Relaxed structures from a DFT study of these cases:
- (cyclopentadienyl)tris(dimethylamido)hafnium adsorbed on a full inhibitor layer of butyltrihydroxysilane (bound by Si(nBu)(OH)3 + H* → SiC4H11O2* + H2O; 2.8 per nm²) on amorphous SiO2 with 4.1 OH per nm²
- the reaction [C4H10O2Si]H* + HfCp(NMe2)3 → [C4H10O2Si]Hf(C5H5)(NMe2)2* + HNMe2 (HfCp(NMe2)3 = (cyclopentadienyl)tris(dimethylamido)hafnium) at a full inhibitor layer of butyltrihydroxysilane (bound by Si(nBu)(OH)3 + H* → SiC4H11O2* + H2O; 2.8 per nm²) on amorphous SiO2 with 4.1 OH per nm²
- the reaction O-H* + HfCp(NMe2)3 → O-Hf(C5H5)(NMe2)2* + HNMe2 (HfCp(NMe2)3 = (cyclopentadienyl)tris(dimethylamido)hafnium) at a full inhibitor layer of butyltrihydroxysilane (bound by Si(nBu)(OH)3 + H* → SiC4H11O2* + H2O; 2.8 per nm²) on amorphous SiO2 with 4.1 OH per nm²
- (cyclopentadienyl)tris(dimethylamido)hafnium adsorbed on a full inhibitor layer of butyltrihydroxysilane (bound by Si(nBu)(OH)3 + H* → SiC4H11O2* + H2O; 2.8 per nm²), less one molecule per cell, on amorphous SiO2 with 4.1 OH per nm²
- the reaction O-H* + HfCp(NMe2)3 → O-Hf(C5H5)(NMe2)2* + HNMe2 (HfCp(NMe2)3 = (cyclopentadienyl)tris(dimethylamido)hafnium) at a full inhibitor layer of butyltrihydroxysilane (bound by Si(nBu)(OH)3 + H* → SiC4H11O2* + H2O; 2.8 per nm²), less one molecule per cell, on amorphous SiO2 with 4.1 OH per nm²
- the reaction [C4H10O2Si]H* + HfCp(NMe2)3 → [C4H10O2Si]Hf(C5H5)(NMe2)2* + HNMe2 (HfCp(NMe2)3 = (cyclopentadienyl)tris(dimethylamido)hafnium) at a full inhibitor layer of butyltrihydroxysilane (bound by Si(nBu)(OH)3 + H* → SiC4H11O2* + H2O; 2.8 per nm²), less one molecule per cell, on amorphous SiO2 with 4.1 OH per nm²

They can include metastable forms and reference structures, such as a clean host or a free molecule. Learned potentials proposed many of the starting structures, and made any amorphous part.

A slab (C16H52O68Si33), relaxed in r2SCAN+rVV10 with the first 34 atoms held:
169
Lattice="12.0481 0 0 -0.1842 12.0409 0 0 0 30" pbc="T T F"
H 6.495 8.504 6
H 1.397 2.37 6.221
H 5.891 4.253 6.189
H 11.44 11.547 6.235
O 0.269 11.591 6.618
O 0.771 2.226 6.933
O 8.161 3.645 7.092
H 10.633 4.226 7.212
Si 6.606 3.958 7.436
Si 6.571 8.685 7.449
Si 0.771 0.764 7.654
O 7.192 10.182 7.744
H 2.94 4.14 7.884
Si 9.444 3.98 8.027
O 5.941 2.668 8.148
O 7.549 7.546 8.092
O 5.076 8.57 8.086
O 2.237 0.405 8.21
O 6.488 5.182 8.481
O 9.145 0.083 8.704
O 11.695 0.874 8.784
O 9.067 5.368 8.81
O 3.884 10.753 8.875
O 9.703 2.679 8.951
Si 7.654 6.183 8.968
Si 7.948 10.878 9.001
Si 3.326 0.06 9.346
Si 10.2 1.178 9.301
Si 4.285 9.267 9.312
O 8.806 9.659 9.647
O 2.968 8.441 9.835
O 6.863 11.426 10.101
O 5.329 9.28 10.562
O 2.308 11.819 10.685
Si 3.017 4.306 9.339
O 2.991 5.897 9.513
O 4.469 1.169 9.665
Si 5.371 2.519 9.674
O 4.393 3.757 9.983
O 1.818 3.596 10.172
O 7.311 6.466 10.517
Si 2.825 7.04 10.613
O 6.535 2.632 10.823
O 10.325 1.074 10.898
Si 9.2 9.479 11.21
O 1.392 6.824 11.343
O 10.691 10.013 11.42
O 11.731 3.25 11.527
O 4.111 7.053 11.629
Si 1.294 3.336 11.683
O 9.012 7.975 11.737
Si 7.102 11.487 11.704
O 9.059 3.165 11.836
Si 10.471 2.325 11.912
Si 4.976 8.42 11.93
O 7.954 0.858 12.045
Si 7.601 2.428 12.035
Si 7.678 7.075 11.963
Si 1.999 0.318 12.12
O 8.179 10.362 12.105
O 1.979 1.956 12.255
O 0.289 11.901 12.278
O 6.41 7.953 12.521
O 1.633 4.6 12.669
Si 11.468 10.616 12.698
O 5.849 11.313 12.707
Si 1.099 6.144 12.803
O 3.979 9.281 12.865
O 8.045 5.932 13.018
O 0.432 9.431 13.117
O 2.71 11.644 13.266
O 10.756 1.8 13.398
O 11.625 6.17 13.38
H 4.546 5.929 13.483
O 7.165 2.756 13.559
H 9.359 3.809 13.816
O 1.864 7.181 13.814
O 10.397 11.179 13.796
O 5.052 5.341 14.05
Si 3.345 10.306 13.955
Si 1.11 8.557 14.311
Si 10.359 0.631 14.45
H 7.924 10.223 14.374
Si 5.943 11.284 14.364
O 9.32 4.292 14.648
Si 8.494 5.702 14.562
H 1.746 2.188 14.722
O 8.816 0.933 14.806
O 6.253 0.739 14.916
Si 7.444 1.821 14.893
Si 11.223 6.643 14.925
O 2.254 9.539 14.885
O 7.096 10.274 14.863
O 4.529 10.764 14.927
O 9.617 6.797 15.015
O 11.889 8.117 15.21
H 5.663 8.284 15.359
O 1.263 2.495 15.495
O 7.228 5.75 15.529
Si 5.58 5.852 15.511
O 11.328 0.709 15.715
H 4.024 7.721 15.7
O 11.87 5.634 15.999
C 5.08 7.572 15.953
H 2.132 11.872 16.085
O 7.383 2.682 16.221
H 1.943 3.906 16.254
Si 0.54 1.396 16.51
H 9.787 3.818 16.473
O 2.232 4.731 16.699
O 5.116 4.789 16.667
H 4.152 4.727 16.798
C 1.772 0.11 16.993
Si 1.02 5.731 17.148
O 1.758 7.2 17.105
H 0.277 10.425 17.06
H 8.071 9.589 17.243
H 7.666 12.039 17.192
O 9.659 3.402 17.341
H 3.979 9.561 17.43
H 9.789 9.917 17.436
H 5.678 9.967 17.389
H 9.536 0.373 17.471
C 5.276 7.853 17.451
H 2.519 0.596 17.634
H 1.329 7.919 17.576
H 11.15 2.646 17.69
Si 8.092 2.982 17.674
H 6.307 7.621 17.748
C 1.05 10.893 17.684
O -0.014 2.224 17.773
C 4.953 9.287 17.85
H 1.866 10.164 17.763
H 6.458 4.46 17.896
C 8.582 0.204 17.982
H 4.635 7.174 18.024
C 8.853 9.769 17.984
H 10.265 5.909 18.175
O 7.273 4.194 18.361
H 8.958 8.863 18.585
C 8.169 1.47 18.741
C 0.233 5.4 18.784
C 8.523 10.99 18.837
H 0.077 4.322 18.879
C 10.953 6.14 18.995
H 11.114 7.225 18.963
H 11.676 11.827 19.009
C 0.488 11.153 19.076
H 7.192 1.326 19.215
H 11.351 9.349 19.22
C 4.944 9.475 19.36
H 7.586 10.825 19.378
H 8.873 1.666 19.56
H 0.945 5.669 19.574
H 4.757 10.514 19.641
H 9.296 11.142 19.599
H 8.281 6.383 19.718
H 1.239 11.685 19.67
H 4.169 8.858 19.824
H 5.9 9.176 19.797
C 0.087 9.864 19.778
H 0.941 9.185 19.869
H 10.063 4.703 20.307
C 10.273 5.779 20.31
C 8.983 6.555 20.537
H 9.18 7.629 20.602
H 11.755 10.048 20.784
H 10.969 5.955 21.138
H 8.491 6.252 21.463

A slab (C27H75HfN3O68Si33), relaxed in r2SCAN+rVV10 with the first 34 atoms held:
207
Lattice="12.0481 0 0 -0.1842 12.0409 0 0 0 32.5" pbc="T T F"
H 6.495 8.504 6
H 1.397 2.37 6.221
H 5.891 4.253 6.189
H 11.44 11.547 6.236
O 0.269 11.591 6.618
O 0.771 2.226 6.933
O 8.161 3.645 7.092
H 10.633 4.226 7.212
Si 6.606 3.958 7.436
Si 6.571 8.685 7.449
Si 0.771 0.764 7.654
O 7.192 10.182 7.744
H 2.94 4.14 7.884
Si 9.444 3.98 8.027
O 5.941 2.668 8.148
O 7.549 7.546 8.092
O 5.076 8.57 8.086
O 2.237 0.405 8.21
O 6.488 5.182 8.481
O 9.145 0.083 8.704
O 11.695 0.874 8.784
O 9.067 5.368 8.81
O 3.884 10.753 8.875
O 9.703 2.679 8.951
Si 7.654 6.183 8.968
Si 7.948 10.878 9.001
Si 3.326 0.06 9.347
Si 10.2 1.178 9.301
Si 4.285 9.267 9.312
O 8.806 9.659 9.647
O 2.968 8.441 9.835
O 6.863 11.426 10.101
O 5.329 9.28 10.562
O 2.308 11.819 10.685
Si 3.012 4.303 9.339
O 2.973 5.895 9.516
O 4.469 1.172 9.666
Si 5.372 2.522 9.682
O 4.392 3.762 9.981
O 1.814 3.585 10.167
O 7.309 6.467 10.515
Si 2.814 7.04 10.615
O 10.317 1.079 10.898
O 6.516 2.638 10.856
Si 9.198 9.48 11.209
O 1.385 6.822 11.354
O 10.692 10.005 11.414
O 11.718 3.257 11.519
O 4.111 7.048 11.622
Si 1.282 3.33 11.677
O 9.01 7.976 11.736
Si 7.102 11.489 11.705
Si 10.459 2.331 11.912
O 9.044 3.166 11.858
Si 4.973 8.419 11.924
O 7.947 0.862 12.049
Si 7.679 7.072 11.96
Si 1.994 0.314 12.118
Si 7.586 2.428 12.073
O 8.184 10.368 12.103
O 1.963 1.95 12.253
O 0.289 11.882 12.269
O 6.405 7.945 12.515
O 1.631 4.589 12.664
Si 11.475 10.595 12.692
O 5.849 11.314 12.707
Si 1.096 6.129 12.812
O 3.962 9.29 12.835
O 8.056 5.923 13.004
O 0.429 9.4 13.108
H 4.671 5.847 13.222
O 2.702 11.647 13.268
O 10.765 1.795 13.389
O 11.629 6.141 13.412
O 7.182 2.732 13.618
O 1.866 7.161 13.822
O 10.424 11.159 13.805
H 9.335 3.789 13.869
O 5.106 5.266 13.854
Si 3.336 10.301 13.942
Si 1.109 8.538 14.308
Si 10.385 0.62 14.439
H 7.945 10.238 14.44
Si 5.946 11.263 14.363
Si 8.474 5.704 14.559
H 1.799 2.178 14.655
O 9.296 4.296 14.687
O 8.833 0.878 14.776
O 7.073 10.217 14.847
O 6.271 0.705 14.948
Si 7.476 1.776 14.942
Si 11.201 6.632 14.946
H 5.149 8.209 14.855
O 2.251 9.527 14.872
O 4.524 10.752 14.912
O 9.594 6.806 15.009
O 11.895 8.097 15.218
Si 5.528 5.828 15.332
O 1.297 2.489 15.415
O 7.174 5.773 15.484
O 11.348 0.734 15.704
H 3.829 7.466 15.746
C 4.921 7.535 15.68
H 1.999 11.781 15.883
O 11.784 5.628 16.063
H 1.89 3.874 16.182
O 7.486 2.546 16.33
Si 0.597 1.398 16.46
H 9.734 3.783 16.524
O 4.978 4.804 16.477
O 2.175 4.694 16.645
H 4.003 4.788 16.552
H 6.404 8.661 16.768
H 9.293 11.73 16.828
C 1.823 0.087 16.857
H 10.11 9.39 16.912
C 5.485 8.113 16.989
H 8.412 8.956 17.05
O 1.714 7.144 17.131
H 4.227 9.854 17.075
Si 0.977 5.675 17.163
H 7.625 11.435 17.245
H 2.692 0.552 17.338
H 0.202 10.558 17.32
O 9.73 3.35 17.391
H 1.251 7.88 17.54
H 4.301 2.739 17.597
C 9.302 9.211 17.629
H 1.888 10.114 17.554
O 0.09 2.251 17.726
H 11.243 2.664 17.65
H 5.78 7.301 17.662
C 4.512 9.026 17.727
C 1.169 10.93 17.69
C 8.613 11.643 17.674
Si 8.307 2.57 17.78
H 3.594 8.464 17.925
H 6.024 0.769 18.094
H 9.571 8.337 18.223
H 5.793 5.02 18.39
C 8.792 0.899 18.478
C 4.372 2.19 18.524
C 9.064 10.439 18.497
H 10.393 6.188 18.607
C 5.299 1.161 18.793
H 5.975 10.171 18.844
H 9.804 1.055 18.877
O 7.457 3.368 18.858
H -0.041 4.312 18.936
C 0.315 5.341 18.854
H 3.555 5.145 19.024
C 5.076 9.575 19.028
H 9.987 10.706 19.026
H 4.252 6.769 19.113
H 11.6 7.358 19.109
C 1.065 11.24 19.178
C 11.261 6.325 19.262
H 8.324 10.221 19.276
H 0.298 12.003 19.348
H 8.163 0.77 19.369
N 5.618 5.158 19.387
H 6.72 6.989 19.429
C 4.289 5.763 19.538
H 4.351 10.22 19.528
H 2.01 11.684 19.511
H 1.16 5.429 19.55
C 3.612 2.406 19.696
H 5.347 8.776 19.722
H 11.865 9.542 19.684
H 2.803 3.113 19.802
H 7.635 5.526 19.834
C 6.672 6.024 19.942
H 1.55 9.242 19.865
C 0.763 9.993 19.995
C 5.124 0.746 20.135
Hf 6.03 3.046 20.329
H 9.276 3.074 20.438
H 8.999 7.342 20.488
H 4.038 5.812 20.597
H 5.512 12.028 20.646
C 4.074 1.513 20.692
C 10.819 6.177 20.714
H 10.352 5.196 20.844
H 6.465 6.201 20.997
H 10.356 8.254 21.137
H 0.689 10.21 21.062
C 9.863 7.279 21.153
H 9.584 1.554 21.303
C 9.03 2.507 21.336
N 7.605 2.307 21.45
H 11.704 6.181 21.36
H 3.703 1.438 21.702
H 3.214 3.768 21.885
N 5.311 3.962 22.084
H 9.423 3.063 22.204
H 9.492 7.11 22.165
H 7.755 0.53 22.592
C 7.321 1.542 22.647
C 3.963 4.144 22.579
H 7.259 4.439 22.737
H 6.246 1.444 22.81
H 3.731 5.207 22.767
C 6.219 4.561 23.044
H 6.026 5.64 23.177
H 7.744 2.02 23.545
H 3.817 3.63 23.544
H 6.105 4.106 24.041

A slab (C25H68HfN2O68Si33), relaxed in r2SCAN+rVV10 with the first 34 atoms held:
197
Lattice="12.0481 0 0 -0.1842 12.0409 0 0 0 32.5" pbc="T T F"
H 6.495 8.504 6
H 1.397 2.37 6.221
H 5.891 4.253 6.189
H 11.44 11.547 6.236
O 0.269 11.591 6.618
O 0.771 2.226 6.933
O 8.161 3.645 7.092
H 10.633 4.226 7.212
Si 6.606 3.958 7.436
Si 6.571 8.685 7.449
Si 0.771 0.764 7.654
O 7.192 10.182 7.744
H 2.94 4.14 7.884
Si 9.444 3.98 8.027
O 5.941 2.668 8.148
O 7.549 7.546 8.092
O 5.076 8.57 8.086
O 2.237 0.405 8.21
O 6.488 5.182 8.481
O 9.145 0.083 8.704
O 11.695 0.874 8.784
O 9.067 5.368 8.81
O 3.884 10.753 8.875
O 9.703 2.679 8.951
Si 7.654 6.183 8.968
Si 7.948 10.878 9.001
Si 3.326 0.06 9.347
Si 10.2 1.178 9.301
Si 4.285 9.267 9.312
O 8.806 9.659 9.647
O 2.968 8.441 9.835
O 6.863 11.426 10.101
O 5.329 9.28 10.562
O 2.308 11.819 10.685
Si 3.022 4.306 9.337
O 2.99 5.898 9.497
O 4.469 1.171 9.666
Si 5.373 2.519 9.677
O 4.397 3.759 9.984
O 1.823 3.596 10.171
O 7.311 6.457 10.522
Si 2.831 7.036 10.604
O 6.531 2.632 10.834
O 10.32 1.075 10.897
Si 9.193 9.461 11.211
O 1.391 6.82 11.323
O 10.693 9.973 11.418
O 11.721 3.259 11.502
O 4.111 7.05 11.611
Si 1.284 3.336 11.675
O 8.994 7.959 11.749
Si 7.107 11.484 11.704
Si 10.473 2.327 11.908
O 9.058 3.166 11.855
Si 4.962 8.412 11.928
O 7.965 0.855 12.035
Si 7.6 2.419 12.045
Si 7.646 7.076 11.974
Si 1.991 0.317 12.115
O 8.186 10.361 12.104
O 0.28 11.893 12.239
O 1.962 1.956 12.256
O 6.401 7.98 12.519
O 1.609 4.598 12.67
Si 11.49 10.592 12.673
O 5.858 11.327 12.715
Si 1.077 6.146 12.774
O 3.97 9.288 12.857
O 7.941 5.941 13.066
O 0.491 9.431 13.071
O 11.589 6.203 13.314
O 2.69 11.647 13.271
O 10.794 1.794 13.381
O 7.172 2.729 13.578
H 9.317 3.881 13.76
O 1.848 7.152 13.813
O 10.44 11.154 13.79
Si 3.34 10.307 13.949
Si 1.12 8.553 14.29
Si 10.41 0.614 14.425
H 4.02 5.763 14.403
H 7.923 10.206 14.404
Si 5.949 11.278 14.37
O 4.948 5.531 14.501
O 9.288 4.319 14.62
Si 8.452 5.726 14.592
H 1.733 2.194 14.661
O 8.858 0.891 14.762
Si 7.497 1.788 14.902
Si 11.185 6.681 14.856
O 2.267 9.519 14.882
O 7.079 10.24 14.865
O 4.523 10.778 14.919
O 6.29 0.72 14.954
O 9.583 6.84 14.97
O 11.854 8.15 15.145
O 1.338 2.489 15.487
H 5.573 8.397 15.497
O 11.393 0.717 15.678
O 7.266 5.759 15.661
O 11.835 5.661 15.918
Si 5.662 6 15.902
H 2.12 11.825 15.968
H 1.978 3.962 16.135
H 4.121 7.75 16.236
O 7.497 2.62 16.25
H 9.856 3.816 16.338
C 5.22 7.74 16.298
Si 0.615 1.372 16.491
O 2.249 4.828 16.513
H 4.252 2.591 16.812
C 1.833 0.061 16.917
H 8.475 9.532 16.95
H 4.192 4.871 17.038
Si 1.014 5.775 17.025
O 1.722 7.258 16.984
H 10.191 9.9 17.04
H 9.589 0.227 17.086
O 5.152 5.016 17.14
H 0.258 10.446 17.143
O 9.801 3.427 17.226
H 7.711 11.876 17.246
H 4.666 10.196 17.344
H 2.634 0.528 17.501
H 1.302 7.965 17.483
H 1.927 10.077 17.548
H 11.255 2.662 17.631
H 6.666 8.667 17.618
C 9.304 9.687 17.644
C 1.152 10.847 17.638
Si 8.302 2.88 17.671
C 5.637 8.299 17.667
C 8.804 0.051 17.822
O 0.063 2.192 17.763
C 4.245 2.384 17.872
H 5.918 0.936 18.059
C 4.704 9.42 18.116
H 10.247 5.808 18.232
H 9.474 8.744 18.167
H 3.691 9.005 18.17
H 5.633 7.504 18.423
C 5.144 1.521 18.534
O 7.454 3.96 18.488
H 2.556 3.61 18.647
H 11.142 7.264 18.629
C 9.002 10.837 18.599
C 8.618 1.321 18.653
C 0.282 5.439 18.685
C 3.374 2.936 18.837
H 0.114 4.367 18.822
H 3.292 5.774 18.916
C 11.017 6.207 18.901
C 0.864 11.075 19.116
H 9.532 1.507 19.233
H 9.875 11.05 19.226
H 0.066 11.817 19.228
H 8.195 10.558 19.284
H 7.825 1.189 19.397
H 1.01 5.734 19.448
H 11.641 9.338 19.39
H 6.034 10.553 19.402
Hf 5.706 3.864 19.452
C 5.069 10.04 19.454
H 1.752 11.517 19.583
H 3.777 7.295 19.652
C 3.681 6.215 19.833
H 1.301 9.048 19.757
C 0.49 9.783 19.829
H 4.325 10.777 19.763
C 4.819 1.525 19.914
H 8.409 6.313 19.884
C 3.725 2.398 20.098
N 4.94 5.616 20.218
H 5.14 9.282 20.238
C 10.52 6.127 20.339
H 9.191 7.845 20.298
H 8.719 3.565 20.496
C 9.158 6.777 20.533
H 10.471 5.072 20.631
H 2.919 6.092 20.622
H 5.328 0.971 20.687
H 0.291 9.943 20.89
H 3.23 2.617 21.032
H 11.26 6.592 21.002
H 5.734 7.387 21.06
N 6.741 3.491 21.178
C 5.494 6.351 21.341
C 8.161 3.346 21.403
H 8.812 6.679 21.564
H 8.422 2.329 21.738
H 6.409 5.88 21.695
H 8.508 4.036 22.188
H 4.78 6.404 22.178
H 4.96 3.471 22.307
C 6.024 3.257 22.416
H 6.133 2.218 22.768
H 6.403 3.908 23.218

A slab (C23H65HfN3O66Si32), relaxed in r2SCAN+rVV10 with the first 34 atoms held:
190
Lattice="12.0481 0 0 -0.1842 12.0409 0 0 0 32.5" pbc="T T F"
H 6.495 8.504 6
H 1.397 2.37 6.221
H 5.891 4.253 6.189
H 11.44 11.547 6.236
O 0.269 11.591 6.618
O 0.771 2.226 6.933
O 8.161 3.645 7.092
H 10.633 4.226 7.212
Si 6.606 3.958 7.436
Si 6.571 8.685 7.449
Si 0.771 0.764 7.654
O 7.192 10.182 7.744
H 2.94 4.14 7.884
Si 9.444 3.98 8.027
O 5.941 2.668 8.148
O 7.549 7.546 8.092
O 5.076 8.57 8.086
O 2.237 0.405 8.21
O 6.488 5.182 8.481
O 9.145 0.083 8.704
O 11.695 0.874 8.784
O 9.067 5.368 8.81
O 3.884 10.753 8.875
O 9.703 2.679 8.951
Si 7.654 6.183 8.968
Si 7.948 10.878 9.001
Si 3.326 0.06 9.347
Si 10.2 1.178 9.301
Si 4.285 9.267 9.312
O 8.806 9.659 9.647
O 2.968 8.441 9.835
O 6.863 11.426 10.101
O 5.329 9.28 10.562
O 2.308 11.819 10.685
Si 3.03 4.304 9.334
O 3.02 5.898 9.496
O 4.471 1.167 9.662
Si 5.374 2.512 9.675
O 4.4 3.753 9.988
O 1.824 3.597 10.157
O 7.284 6.481 10.504
Si 2.839 7.031 10.603
O 6.533 2.611 10.829
O 10.333 1.08 10.896
Si 9.193 9.476 11.215
O 1.406 6.786 11.324
O 11.726 3.275 11.498
O 10.674 10.015 11.476
O 4.122 7.05 11.621
Si 1.293 3.321 11.661
O 9.004 7.965 11.722
Si 7.099 11.485 11.709
O 9.047 3.169 11.825
Si 10.469 2.346 11.894
Si 7.659 7.086 11.946
Si 4.97 8.427 11.93
Si 7.6 2.415 12.043
Si 1.997 0.293 12.132
O 7.97 0.848 12.058
O 8.161 10.346 12.104
O 1.947 1.932 12.231
O 0.307 11.829 12.323
O 6.399 7.961 12.526
O 1.67 4.564 12.666
O 5.85 11.323 12.72
Si 1.143 6.117 12.793
Si 11.432 10.596 12.778
O 3.981 9.28 12.875
O 7.977 5.919 12.984
O 0.292 9.358 13.27
O 2.727 11.631 13.27
O 10.769 1.831 13.373
O 11.684 6.105 13.393
H 4.758 5.894 13.464
O 7.145 2.736 13.563
H 9.351 3.902 13.748
O 1.916 7.172 13.775
O 10.379 11.23 13.856
Si 3.348 10.297 13.975
O 4.962 5.312 14.2
Si 1.115 8.486 14.368
H 7.955 10.227 14.407
Si 5.964 11.272 14.379
Si 10.411 0.705 14.479
Si 8.474 5.746 14.522
O 9.194 4.288 14.617
H 1.474 3.082 14.794
O 6.32 0.72 14.943
O 8.882 1.026 14.889
Si 7.475 1.848 14.919
Si 11.203 6.525 14.936
O 9.616 6.859 14.873
O 2.255 9.512 14.887
O 7.106 10.244 14.861
O 4.543 10.758 14.941
H 5.15 8.166 15.144
O -0.014 7.881 15.355
O 0.786 3.119 15.464
O 7.243 5.88 15.528
Si 5.596 5.876 15.598
O 11.47 0.835 15.669
H 2.662 0.807 15.808
H -0.012 4.58 15.773
O 11.476 5.356 15.997
C 5.038 7.567 16.056
O 7.318 2.724 16.246
H 3.963 7.532 16.265
Si 0.519 1.79 16.438
H 5.207 3.851 16.451
O 5.153 4.771 16.735
C 2.113 0.926 16.753
H 9.827 4.177 16.839
H 1.842 6.43 16.757
H 4.887 1.348 16.877
H 6.815 8.469 16.9
H 1.745 11.953 17.124
C 5.778 8.282 17.197
H 5.321 9.268 17.327
H 1.556 8.747 17.352
H 8.162 11.837 17.358
H 9.823 0.723 17.484
H 2.96 2.795 17.469
O 9.597 3.464 17.452
H 9.769 9.834 17.506
Si 8.047 2.977 17.716
H 10.528 7.256 17.747
H 3.875 11.163 17.674
C 2.962 1.735 17.753
O 11.964 2.325 17.828
H 11.074 2.742 17.819
C 1.945 6.151 17.817
H 11.158 10.867 17.843
C 4.409 1.26 17.859
H 1.504 5.16 17.927
H 6.425 4.496 18.008
H 9.235 6.047 17.969
H 3.023 6.069 18.022
C 8.999 0.313 18.073
C 10.314 10.346 18.305
C 9.729 6.926 18.411
C 1.783 8.456 18.389
H 5.413 11.571 18.42
C 4.364 11.867 18.351
H 4.948 1.935 18.534
O 7.174 4.098 18.485
H 6.463 6.707 18.51
C 5.759 7.547 18.535
H 8.97 7.723 18.451
H 2.877 8.53 18.509
C 8.231 1.456 18.745
H 2.486 1.692 18.738
N 1.294 7.119 18.676
H 4.768 7.115 18.707
H 1.317 9.189 19.048
H 10.716 9.583 18.974
C 9.414 11.335 19.034
H 7.255 1.123 19.11
H 3.917 11.746 19.342
H 0.898 3.636 19.517
H 7.092 8.932 19.541
H 8.778 1.788 19.639
H 8.615 10.807 19.568
N 10.255 6.639 19.727
C 6.111 8.473 19.69
H 5.378 9.281 19.773
H 9.994 11.867 19.796
H 8.667 5.343 20.284
Hf 0.158 6.672 20.324
C 0.9 4.219 20.426
H 2.95 5.09 20.496
C 9.186 6.249 20.628
H 6.134 7.941 20.643
H 8.43 7.043 20.704
C 1.975 4.977 20.948
H 10.881 3.897 21.181
C 11.853 4.349 21.311
N 0.196 8.453 21.32
H 2.297 8.387 21.447
H 10.194 8.876 21.364
H 1.607 10.01 21.525
H 11.239 10.303 21.474
H 9.565 6.068 21.637
C 1.451 8.964 21.832
C 11.129 9.251 21.781
C 1.542 5.58 22.151
C 0.198 5.191 22.376
H 2.128 6.224 22.789
H 1.497 8.939 22.932
H 11.045 9.246 22.879
H 11.634 5.495 23.213
